Relaxed crystal structures

Zr2GaC (P63/mmc), relaxed in r2SCAN:
{"group": "P6_3/mmc", "cell": {"a": 3.334, "c": 14.158}, "sites": [["Zr", "4f", "1/3", "2/3", 0.5892], ["Ga", "2c", "1/3", "2/3", 0.25], ["C", "2a", 0, 0, 0]]}
